Relaxed structures from a DFT study of a Si dangling bond (backed by three Si) near the interface of SiO2 on Si0.75Ge0.25(001) strained to Si

They can include metastable forms and reference structures, such as a clean host or a free molecule. Learned potentials proposed many of the starting structures, and made any amorphous part.

A reaction's end (Ge20H7O69Si113, net moment 1 μB), relaxed in r2SCAN:
209
Lattice="10.8886 0 0 0 10.8886 0 0.5327 0.1803 30.2467" pbc="T T T"
O 8.329 2.693 0.234
O 2.81 8.216 0.161
Si 7.319 7.792 0.314
Si 4.434 4.149 0.633
Si 1.655 7.115 0.593
Si 3.937 9.335 0.634
Si 1.351 1.326 0.748
Si 9.192 9.204 0.687
Si 7.241 1.567 0.763
Si 9.432 3.748 0.864
Si 2.813 5.416 1.834
Si 0.07 8.201 1.947
Si 5.608 8.191 1.908
Si 2.835 0.03 2.007
Si 5.681 2.77 2.063
Si 8.303 10.873 2.098
Si 0.046 2.583 2.196
Si 8.336 5.32 2.18
Si 4.233 6.751 3.238
Si 4.22 1.403 3.342
Si 1.499 4.07 3.312
Si 1.463 9.527 3.347
Si 9.665 6.816 3.366
Si 6.864 9.541 3.388
Si 9.611 1.27 3.549
Si 6.98 4.032 3.527
Si 2.886 8.147 4.643
Si 2.869 2.759 4.719
Ge 0.13 5.412 4.749
Si 8.284 8.185 4.72
Ge 5.523 5.424 4.769
Ge 5.519 10.895 4.786
Si 8.309 2.677 4.878
Ge 0.127 10.798 4.852
Ge 1.545 6.814 6.13
Si 4.157 9.486 6.134
Ge 6.923 1.342 6.241
Ge 1.517 1.384 6.155
Si 4.18 4.063 6.18
Si 9.666 4.054 6.192
Ge 6.94 6.826 6.153
Si 9.61 9.457 6.205
Si 8.303 5.421 7.532
Si 11.013 8.134 7.535
Si 5.54 8.181 7.534
Si 2.847 10.861 7.531
Si 5.544 2.737 7.568
Si 11.018 2.716 7.568
Si 2.863 5.43 7.561
Si 8.297 10.84 7.592
Si 4.179 1.365 8.886
Si 9.639 1.359 8.929
Si 1.511 4.054 8.914
Si 6.948 4.072 8.909
Si 4.202 6.819 8.92
Si 9.654 6.778 8.892
Si 1.479 9.504 8.891
Si 6.911 9.501 8.925
Si 8.296 8.138 10.242
Si 2.881 2.724 10.287
Si 8.299 2.736 10.303
Ge 5.573 5.429 10.301
Ge 11 5.39 10.286
Si 2.849 8.191 10.284
Ge 10.999 10.85 10.305
Ge 5.522 10.896 10.283
Ge 1.532 1.359 11.697
Ge 6.888 1.407 11.712
Si 4.218 4.059 11.705
Si 9.653 4.053 11.719
Ge 1.511 6.783 11.682
Ge 6.976 6.814 11.717
Si 9.595 9.464 11.655
Si 4.162 9.556 11.697
Si 10.936 8.096 13.018
Si 5.556 8.227 13.01
Si 8.222 10.816 12.994
Si 11.037 2.709 13.062
Si 2.91 5.425 13.078
Si 8.334 5.418 13.116
Si 5.537 2.776 13.172
Si 2.858 10.895 13.15
Si 9.601 1.281 14.26
Si 1.417 9.421 14.328
Si 1.553 4.053 14.42
Si 4.266 6.879 14.384
Si 6.878 9.523 14.439
Si 6.974 4.126 14.521
Si 9.646 6.795 14.511
Si 4.184 1.415 14.571
Si 10.896 10.748 15.594
Si 8.374 2.645 15.714
Si 2.805 8.153 15.713
Ge 11.091 5.41 15.83
Si 8.274 8.219 15.813
Ge 5.769 5.738 15.856
Ge 5.58 10.916 15.916
Si 3.029 2.972 15.953
O 1.075 0.895 16.289
Si 10.076 3.615 16.992
Si 4.208 4.6 17.097
Si 1.815 6.572 17.137
Si 3.954 9.614 17.101
Si 9.42 9.757 17.107
Si 7.299 1.16 17.167
Si 0.813 2.005 17.441
O 2.321 2.62 17.453
Ge 6.936 7.186 17.507
O 3.026 5.601 17.666
O 8.367 10.902 17.665
H 3.02 10.54 17.803
O 5.017 3.977 18.365
H 9.647 3.977 18.355
O 9.996 8.97 18.428
O 6.807 2.014 18.468
O 1.108 7.218 18.453
Si 5.338 8.576 18.619
O 11.204 1.199 18.754
Si 6.324 3.413 19.122
O 7.548 4.486 19.159
O 9.593 6.42 19.194
Si 10.633 7.676 19.18
Si 8.009 6.04 19.383
O 5.934 9.869 19.463
O 4.753 7.545 19.765
Si 10.926 1.244 20.342
O 5.855 3.126 20.626
O 9.336 1.189 20.703
O 11.034 8.146 20.675
O 0.679 2.616 20.872
O 4.656 0.808 21.035
O 7.742 6.362 20.967
Si 5.645 10.424 20.965
O 0.71 10.789 20.965
O 3.263 2.987 21.244
Si 4.557 7.686 21.373
Si 4.721 2.365 21.48
O 1.591 4.984 21.604
Si 10.943 9.457 21.618
O 7.048 10.903 21.58
O 3.031 7.29 21.724
Si 8.602 0.281 21.841
Si 1.78 3.366 21.777
O 4.935 9.212 21.786
O 9.367 9.744 21.891
O 5.509 6.68 22.196
Si 7.014 6.142 22.405
Si 2.319 6.086 22.538
O 7.005 4.583 22.864
O 5.214 2.561 23.013
O 0.814 9.183 23.008
O 8.745 1.031 23.258
O 1.502 2.851 23.281
O 3.456 5.258 23.34
O 1.312 6.692 23.64
O 7.688 7.014 23.593
Si 6.213 3.543 23.834
H 1.947 3.259 24.03
Si 0.664 8.072 24.168
O 10.009 7.791 24.457
Si 8.102 1.257 24.715
O 7.217 2.612 24.688
O 5.351 4.42 24.887
Si 3.924 5.166 24.875
Si 8.576 7.271 24.922
O 7.2 10.845 25.112
O 4.043 6.636 25.521
O 1.366 8.596 25.506
O 2.768 4.268 25.575
O 9.332 1.478 25.742
O 8.72 5.868 25.734
O 7.966 8.421 25.896
O 5.449 8.869 25.904
H 2.863 10.598 25.924
Si 6.884 9.609 26.12
O 0.766 2.758 26.334
Si 4.55 7.714 26.619
Si 2.174 9.485 26.586
Si 10.169 2.308 26.839
Si 2.032 3.616 26.854
O 9.359 3.673 27.189
Si 8.962 5.248 27.209
O 3.27 8.474 27.26
O 3.1 2.664 27.604
O 5.276 4.201 27.638
O 6.898 10.25 27.613
O 5.393 6.879 27.733
O 1.14 10.088 27.673
O 1.589 4.798 27.851
O 10.171 6.087 27.919
O 5.362 1.488 27.953
O 7.593 5.419 28.045
O 10.398 1.304 28.092
Si 4.57 2.863 28.245
Si 6.01 5.495 28.313
Si 6.131 0.27 28.71
Si 11.125 10.892 28.74
Si 0.549 5.58 28.803
H 7.306 8.531 29.294
O 10.038 9.881 29.383
O 1.38 6.781 29.497
O 5.074 10.24 29.533
O 7.203 0.947 29.705
O 4.486 3.144 29.838
O 10.858 4.554 29.9
O 5.756 5.425 29.921
O 1.139 0.452 29.992
H 2.442 2.567 30.154
H 8.271 6.592 30.236

A reaction's end (Ge20H7O69Si113, net moment 1 μB), relaxed in HSE06:
209
Lattice="10.8886 0 0 0 10.8886 0 0.5327 0.1803 30.2467" pbc="T T T"
O 2.826 8.189 0.172
O 8.332 2.702 0.273
Si 4.418 4.137 0.648
Si 1.672 7.094 0.615
Si 3.946 9.311 0.64
Si 1.309 1.282 0.73
Si 7.252 1.56 0.774
Si 9.17 9.111 0.784
Si 9.448 3.765 0.859
Si 7.501 7.374 0.915
Si 2.826 5.416 1.869
Si 2.835 0.024 1.988
Si 8.339 5.492 2.027
Si 0.114 8.191 1.986
Si 5.577 8.19 1.965
Si 5.686 2.769 2.057
Si 8.29 10.85 2.112
Si 0.057 2.594 2.191
Si 4.222 1.401 3.331
Si 1.512 4.061 3.328
Si 4.207 6.77 3.284
Si 7 4.128 3.427
Si 9.715 6.802 3.395
Si 1.482 9.543 3.36
Si 6.861 9.537 3.414
Si 9.617 1.272 3.533
Si 2.885 2.753 4.717
Si 2.879 8.168 4.672
Si 8.305 8.18 4.714
Si 8.32 2.744 4.798
Ge 0.16 5.403 4.773
Ge 5.539 5.44 4.76
Ge 0.129 10.811 4.85
Ge 5.518 10.91 4.792
Ge 1.549 6.828 6.146
Si 4.164 9.499 6.146
Ge 1.526 1.39 6.155
Ge 6.937 1.401 6.19
Si 4.194 4.07 6.167
Si 9.672 4.055 6.186
Ge 6.953 6.836 6.153
Si 9.612 9.467 6.197
Si 8.312 5.423 7.524
Si 11.008 8.147 7.535
Si 5.55 8.191 7.531
Si 2.851 10.868 7.534
Si 11.02 2.721 7.561
Si 5.553 2.752 7.555
Si 2.879 5.439 7.552
Si 8.3 10.876 7.553
Si 4.189 1.377 8.871
Si 9.642 1.365 8.916
Si 1.519 4.063 8.896
Si 6.956 4.079 8.899
Si 4.211 6.828 8.911
Si 9.655 6.786 8.882
Si 1.482 9.509 8.885
Si 6.921 9.528 8.897
Si 8.299 8.156 10.217
Si 2.887 2.734 10.267
Si 8.303 2.741 10.288
Ge 5.579 5.435 10.287
Ge 11.007 5.4 10.27
Si 2.852 8.196 10.271
Ge 5.529 10.906 10.268
Ge 10.999 10.854 10.291
Si 9.598 9.468 11.639
Ge 1.537 1.366 11.675
Ge 6.893 1.413 11.702
Si 4.221 4.064 11.686
Si 9.656 4.059 11.697
Ge 1.516 6.79 11.672
Ge 6.979 6.829 11.694
Si 4.163 9.564 11.676
Si 11.038 2.715 13.036
Si 10.936 8.104 13.003
Si 5.552 8.233 12.986
Si 8.228 10.816 12.979
Si 2.915 5.426 13.059
Si 8.336 5.425 13.088
Si 2.86 10.899 13.129
Si 5.534 2.78 13.155
Si 9.611 1.286 14.237
Si 1.42 9.431 14.31
Si 1.553 4.052 14.391
Si 4.265 6.884 14.36
Si 6.875 9.523 14.413
Si 6.974 4.133 14.49
Si 9.642 6.799 14.485
Si 4.18 1.417 14.55
Si 10.892 10.75 15.576
Si 8.372 2.646 15.677
Si 2.806 8.155 15.69
Ge 11.09 5.41 15.792
Ge 5.767 5.741 15.829
Si 8.256 8.21 15.786
Si 3.013 2.969 15.929
Ge 5.577 10.913 15.889
O 1.058 0.871 16.317
Si 10.071 3.617 16.951
Si 7.298 1.162 17.13
Si 4.199 4.598 17.061
Si 1.811 6.569 17.105
Si 3.958 9.609 17.083
Si 9.404 9.749 17.067
Si 0.8 2.01 17.437
O 2.307 2.624 17.424
Ge 6.929 7.179 17.491
O 3.022 5.601 17.629
O 8.365 10.903 17.621
H 3.026 10.535 17.78
O 5.017 3.975 18.322
H 9.63 3.998 18.303
O 6.803 2.018 18.425
O 1.094 7.21 18.416
O 9.986 8.956 18.378
Si 5.335 8.573 18.61
O 11.193 1.253 18.775
Si 6.314 3.409 19.087
O 7.541 4.476 19.131
Si 10.625 7.676 19.145
O 9.585 6.423 19.179
Si 8.007 6.026 19.364
O 5.927 9.866 19.45
O 4.757 7.549 19.762
Si 10.914 1.265 20.36
O 5.832 3.121 20.585
O 11.035 8.163 20.629
O 9.327 1.208 20.728
O 0.665 2.626 20.913
O 7.741 6.327 20.948
Si 5.633 10.429 20.944
O 4.641 0.807 21.002
O 0.69 10.798 20.962
O 3.252 2.988 21.242
Si 4.568 7.693 21.368
Si 4.709 2.36 21.452
O 1.593 4.985 21.648
Si 10.92 9.457 21.589
O 7.032 10.915 21.559
O 3.05 7.279 21.722
Si 8.586 0.27 21.834
Si 1.781 3.366 21.803
O 4.924 9.225 21.772
O 9.34 9.729 21.835
O 5.541 6.718 22.199
Si 7.027 6.129 22.392
Si 2.337 6.095 22.558
O 6.968 4.576 22.856
O 5.214 2.541 22.98
O 0.76 9.175 22.991
O 8.733 0.96 23.277
O 1.527 2.839 23.304
O 3.476 5.275 23.359
O 7.756 6.963 23.57
O 1.349 6.723 23.659
Si 6.197 3.519 23.817
H 1.964 3.257 24.049
Si 0.671 8.091 24.178
O 10.041 7.754 24.528
Si 8.083 1.235 24.72
O 7.22 2.598 24.652
O 5.325 4.356 24.894
Si 3.916 5.13 24.894
Si 8.585 7.249 24.927
O 7.143 10.86 25.142
O 1.391 8.673 25.48
O 2.735 4.229 25.553
O 4.058 6.576 25.578
O 9.312 1.46 25.744
O 8.693 5.869 25.783
O 7.93 8.436 25.815
O 5.417 8.851 25.956
Si 6.852 9.601 26.126
H 2.849 10.632 26.134
O 0.754 2.709 26.409
Si 4.539 7.675 26.663
Si 2.148 9.46 26.668
Si 10.145 2.254 26.871
Si 2.034 3.583 26.858
O 9.342 3.63 27.204
Si 8.968 5.213 27.238
O 3.236 8.405 27.289
O 3.13 2.646 27.577
O 6.901 10.224 27.628
O 5.312 4.176 27.667
O 1.639 4.785 27.848
O 5.412 6.857 27.769
O 1.067 9.96 27.767
O 10.206 6.024 27.923
O 5.365 1.473 28.007
O 10.336 1.197 28.092
O 7.618 5.39 28.107
H 8.631 8.249 28.235
Si 4.575 2.854 28.264
Si 6.03 5.472 28.348
H 8.091 7.824 28.515
Si 6.152 0.251 28.73
Si 0.585 5.535 28.808
Si 11.033 10.794 28.8
O 1.387 6.732 29.537
O 9.947 9.784 29.463
O 5.118 10.203 29.555
O 7.226 0.939 29.713
O 4.418 3.166 29.845
O 10.904 4.476 29.874
H 2.407 2.44 30.047
O 5.764 5.402 29.951
O 1.012 0.391 30.063

A reaction's end (Ge20H7O69Si113, net moment 1 μB), relaxed in HSE06:
209
Lattice="10.8886 0 0 0 10.8886 0 0.5327 0.1803 30.2467" pbc="T T T"
O 2.807 8.208 0.17
O 8.325 2.727 0.268
H 7.433 9.129 0.374
Si 4.41 4.138 0.643
Si 1.652 7.112 0.605
Si 3.929 9.325 0.645
Si 1.299 1.289 0.73
Si 9.093 9.185 0.73
Si 7.24 1.594 0.774
Si 7.43 7.379 0.8
Si 9.444 3.78 0.866
Si 2.815 5.429 1.857
Si 2.818 0.031 1.991
Si 8.322 5.491 2.021
Si 0.07 8.199 1.963
Si 5.562 8.205 1.958
Si 5.672 2.782 2.064
Si 8.284 10.895 2.118
Si 0.053 2.602 2.192
Si 4.213 1.402 3.328
Si 1.51 4.069 3.32
Si 4.205 6.771 3.278
Si 1.459 9.539 3.346
Si 6.997 4.128 3.431
Si 9.697 6.806 3.383
Si 6.874 9.536 3.397
Si 9.621 1.286 3.546
Si 2.88 2.758 4.715
Si 2.867 8.167 4.66
Si 8.301 8.184 4.717
Si 8.31 2.746 4.809
Ge 0.146 5.408 4.759
Ge 5.534 5.44 4.759
Ge 5.516 10.903 4.777
Ge 0.128 10.81 4.851
Ge 1.538 6.826 6.136
Si 4.158 9.497 6.136
Ge 1.523 1.392 6.153
Ge 6.93 1.39 6.187
Si 4.19 4.071 6.166
Si 9.667 4.06 6.184
Ge 6.947 6.838 6.152
Si 9.61 9.47 6.199
Si 2.871 5.439 7.546
Si 8.307 5.426 7.524
Si 11.006 8.146 7.533
Si 5.542 8.192 7.528
Si 2.851 10.868 7.529
Si 5.548 2.749 7.552
Si 11.016 2.722 7.558
Si 8.294 10.874 7.555
Si 4.185 1.376 8.871
Si 9.637 1.367 8.914
Si 1.514 4.063 8.894
Si 6.952 4.076 8.895
Si 4.204 6.828 8.908
Si 9.652 6.787 8.881
Si 1.481 9.509 8.882
Si 6.915 9.526 8.897
Si 8.295 8.155 10.216
Si 2.882 2.733 10.266
Si 8.299 2.741 10.289
Ge 5.574 5.434 10.283
Ge 11.004 5.4 10.269
Si 2.849 8.197 10.271
Ge 5.525 10.906 10.268
Ge 10.996 10.855 10.288
Si 9.595 9.468 11.637
Ge 1.533 1.365 11.673
Ge 6.89 1.413 11.703
Si 4.218 4.063 11.685
Si 9.652 4.059 11.698
Ge 1.512 6.79 11.673
Ge 6.975 6.826 11.692
Si 4.16 9.563 11.677
Si 11.036 2.714 13.035
Si 10.933 8.105 13.003
Si 5.55 8.232 12.987
Si 8.225 10.814 12.979
Si 2.913 5.426 13.059
Si 8.332 5.425 13.088
Si 2.856 10.899 13.129
Si 5.53 2.78 13.155
Si 9.608 1.284 14.236
Si 1.417 9.43 14.311
Si 1.551 4.051 14.391
Si 4.264 6.883 14.361
Si 6.872 9.522 14.415
Si 6.971 4.132 14.491
Si 9.638 6.8 14.485
Si 4.177 1.416 14.552
Si 10.89 10.749 15.577
Si 8.37 2.645 15.675
Si 2.804 8.154 15.69
Ge 11.088 5.409 15.79
Ge 5.767 5.741 15.832
Si 8.254 8.209 15.791
Si 3.012 2.969 15.931
Ge 5.575 10.912 15.891
O 1.054 0.873 16.317
Si 10.067 3.618 16.95
Si 7.296 1.163 17.13
Si 4.199 4.598 17.065
Si 1.809 6.568 17.104
Si 3.956 9.606 17.085
Si 9.402 9.749 17.069
Si 0.797 2.012 17.438
O 2.303 2.625 17.426
Ge 6.929 7.178 17.5
O 3.02 5.6 17.629
O 8.363 10.904 17.623
H 3.024 10.532 17.782
O 5.018 3.978 18.327
H 9.622 4.001 18.301
O 6.805 2.023 18.425
O 1.091 7.209 18.413
O 9.985 8.957 18.381
Si 5.332 8.569 18.614
O 11.189 1.254 18.775
Si 6.315 3.411 19.092
O 7.54 4.48 19.145
Si 10.626 7.677 19.147
O 9.585 6.424 19.188
Si 8.008 6.028 19.382
O 5.922 9.864 19.453
O 4.757 7.545 19.767
Si 10.915 1.266 20.361
O 5.833 3.116 20.588
O 11.043 8.164 20.629
O 9.329 1.207 20.734
O 0.667 2.626 20.913
Si 5.634 10.423 20.949
O 4.642 0.803 21.01
O 7.751 6.327 20.969
O 0.694 10.799 20.961
O 3.254 2.984 21.244
Si 4.571 7.686 21.373
Si 4.711 2.356 21.457
Si 10.927 9.457 21.589
O 7.036 10.908 21.559
O 1.595 4.982 21.65
O 3.051 7.276 21.729
Si 8.589 0.265 21.836
Si 1.783 3.363 21.805
O 4.93 9.217 21.778
O 9.347 9.726 21.834
O 5.54 6.706 22.202
Si 7.029 6.128 22.411
Si 2.336 6.092 22.562
O 6.982 4.573 22.873
O 5.217 2.54 22.983
O 0.77 9.176 22.989
O 8.732 0.95 23.282
O 1.53 2.834 23.305
O 3.475 5.27 23.361
O 7.734 6.974 23.599
O 1.344 6.72 23.66
Si 6.203 3.51 23.825
H 1.966 3.253 24.051
Si 0.668 8.091 24.175
O 10.031 7.769 24.509
Si 8.093 1.22 24.73
O 7.212 2.572 24.662
O 5.331 4.351 24.897
Si 3.925 5.13 24.894
Si 8.593 7.241 24.944
O 7.188 10.826 25.173
O 1.381 8.663 25.485
O 2.744 4.237 25.561
O 4.074 6.582 25.565
O 9.328 1.464 25.74
O 8.732 5.843 25.762
O 7.959 8.391 25.901
O 5.448 8.843 25.966
H 2.876 10.616 26.066
Si 6.887 9.577 26.167
O 0.764 2.709 26.393
Si 2.169 9.467 26.641
Si 4.552 7.674 26.659
Si 10.16 2.255 26.866
Si 2.034 3.588 26.858
O 9.361 3.629 27.213
Si 8.974 5.206 27.23
O 3.25 8.414 27.273
O 3.122 2.649 27.586
O 5.304 4.168 27.666
O 1.121 10.004 27.75
O 6.918 10.203 27.668
O 1.615 4.788 27.84
O 5.401 6.849 27.774
O 10.183 6.04 27.941
O 5.36 1.461 27.994
O 10.353 1.203 28.088
O 7.608 5.383 28.065
Si 4.573 2.844 28.263
Si 6.027 5.464 28.34
Si 6.152 0.254 28.741
Si 0.575 5.547 28.808
Si 11.056 10.797 28.782
O 9.981 9.755 29.406
O 1.388 6.747 29.518
H 7.801 7.286 29.605
O 5.108 10.22 29.567
O 7.214 0.979 29.711
O 4.423 3.154 29.846
O 10.909 4.496 29.89
O 5.774 5.389 29.946
H 2.397 2.443 30.043
O 0.996 0.393 30.074
